Relaxed surfaces of CaRh4P3 (P4/mmm)

Miller indices refer to the conventional cell with roughly a = 4.0 Å, c = 7.7 Å. A slab's termination, or an adsorbate's site, needn't be the most stable one. Unless it was free, the lattice is the bulk crystal's, which may come from another functional.

A (001) slab with O added as an adsorbate (Ca2OP6Rh8), relaxed in RPBE with the first 8 atoms held:
17
Lattice="4.0151 4.0151 0 -4.0151 4.0151 0 0 0 21.5508" pbc="T T F"
P -2.008 2.008 6.346
P 2.008 2.008 6.346
Rh 0 2.008 7.514
Rh -2.008 4.015 7.514
Rh 2.008 4.015 7.514
Rh 0 6.023 7.514
P 0 0 8.928
P 0 4.015 8.928
Rh -0.021 2.008 10.391
Rh -2.008 3.995 10.391
Rh 2.008 4.036 10.391
Rh 0.021 6.023 10.391
P 2.008 2.008 11.492
P -2.008 2.008 11.814
Ca 0 0 12.724
Ca 0 4.015 12.724
O 2.008 2.008 13.146
